Relaxed structures: MgZn3W4O16

In MgZn3W4O16, every Mg atom was replaced by Ca or Cd. Each began in the structure of MgZn3W4O16, and the atoms and the lattice relaxed within its symmetry.

CaZn3W4O16 (P2), relaxed in PBEsol:
{"group": "P2", "cell": {"a": 6.818, "b": 5.765, "c": 6.96, "beta": 92.18}, "sites": [["Ca", "1a", 0, 0.013, 0], ["O", "2e", 0.0477, 0.699, 0.2067], ["O", "2e", 0.0509, 0.2409, 0.2492], ["O", "2e", 0.2048, 0.9623, 0.5502], ["O", "2e", 0.2065, 0.4426, 0.5196], ["O", "2e", 0.2965, 0.4318, 0.9913], ["O", "2e", 0.3129, 0.9469, 0.9352], ["O", "2e", 0.4461, 0.223, 0.2639], ["O", "2e", 0.4571, 0.7051, 0.3051], ["W", "1b", 0, 0.1517, 0.5], ["W", "1c", 0.5, 0.1523, 0], ["W", "2e", 0.2542, 0.5123, 0.2587], ["Zn", "1d", 0.5, 0.0125, 0.5], ["Zn", "2e", 0.2515, 0.6432, 0.7549]]}

CdZn3W4O16 (P2), held on the lattice of MgZn3W4O16, relaxed in r2SCAN:
{"group": "P2", "cell": {"a": 6.756, "b": 5.714, "c": 6.816, "beta": 92.83}, "sites": [["Cd", "1a", 0, 0.0108, 0], ["O", "2e", 0.0459, 0.702, 0.2082], ["O", "2e", 0.0476, 0.2408, 0.2443], ["O", "2e", 0.2046, 0.956, 0.5502], ["O", "2e", 0.2086, 0.438, 0.5206], ["O", "2e", 0.2963, 0.4336, 0.9879], ["O", "2e", 0.3097, 0.9446, 0.9383], ["O", "2e", 0.4485, 0.2243, 0.2665], ["O", "2e", 0.4567, 0.7104, 0.3043], ["W", "1b", 0, 0.1482, 0.5], ["W", "1c", 0.5, 0.1508, 0], ["W", "2e", 0.2544, 0.5148, 0.2568], ["Zn", "1d", 0.5, 0.0103, 0.5], ["Zn", "2e", 0.251, 0.6474, 0.7523]]}

CdZn3W4O16 (P2), held on the lattice of MgZn3W4O16, relaxed in PBEsol:
{"group": "P2", "cell": {"a": 6.749, "b": 5.706, "c": 6.81, "beta": 92.85}, "sites": [["Cd", "1a", 0, 0.0093, 0], ["O", "2e", 0.0451, 0.7018, 0.2078], ["O", "2e", 0.0483, 0.2406, 0.2429], ["O", "2e", 0.2051, 0.9558, 0.5505], ["O", "2e", 0.2074, 0.4373, 0.5212], ["O", "2e", 0.2973, 0.4338, 0.9872], ["O", "2e", 0.3093, 0.9448, 0.9374], ["O", "2e", 0.4479, 0.2246, 0.2673], ["O", "2e", 0.4572, 0.7106, 0.3051], ["W", "1b", 0, 0.1496, 0.5], ["W", "1c", 0.5, 0.1526, 0], ["W", "2e", 0.2543, 0.5135, 0.2566], ["Zn", "1d", 0.5, 0.0093, 0.5], ["Zn", "2e", 0.2511, 0.6488, 0.7518]]}
